Relaxed surfaces of SbRu3V2 (P-3m1)

Miller indices refer to the conventional cell with roughly a = 4.3 Å, c = 5.3 Å. A slab's termination, or an adsorbate's site, needn't be the most stable one. Unless it was free, the lattice is the bulk crystal's, which may come from another functional.

A (0001) slab (12 Ru, 4 Sb and 8 V atoms), relaxed in PBEsol:
24
Lattice="4.2797 0 0 0 7.4126 0 0 0 25.2987" pbc="T T F"
Sb 0 0.024 7.317
Ru 0 4.923 8.531
Ru 2.14 1.154 8.568
V 0 2.505 8.997
V 2.14 6.148 8.962
Ru 2.14 3.628 9.955
Ru 0 0.046 10.095
V 0 4.942 10.708
V 2.14 1.223 10.821
Ru 0 2.443 11.627
Ru 2.14 6.173 11.561
Sb 2.14 3.733 12.587
Sb 0 7.386 12.712
Ru 2.14 1.263 13.672
Ru 0 4.946 13.737
V 0 2.483 14.477
V 2.14 6.176 14.591
Ru 2.14 3.66 15.203
Ru 0 0.078 15.344
V 2.14 1.201 16.301
V 0 4.971 16.337
Ru 0 2.553 16.73
Ru 2.14 6.196 16.768
Sb 2.14 3.682 17.982

A (0001) slab (6 Ru, 2 Sb and 4 V atoms, net moment 1.6 μB), relaxed in PBEsol with the first 4 atoms held:
12
Lattice="4.2797 0 0 -2.1398 3.7063 0 0 0 24.424" pbc="T T F"
V 2.14 1.235 10.691
Ru 0 2.471 11.775
Sb 0 0 12.649
Ru 2.14 1.235 13.524
Sb 0 0 7.224
Ru 2.14 1.235 8.414
V 0 2.471 9.015
Ru 0 0 10.04
V 0 2.471 14.516
Ru 0 0 15.288
V 2.14 1.235 16.114
Ru 0 2.471 16.651
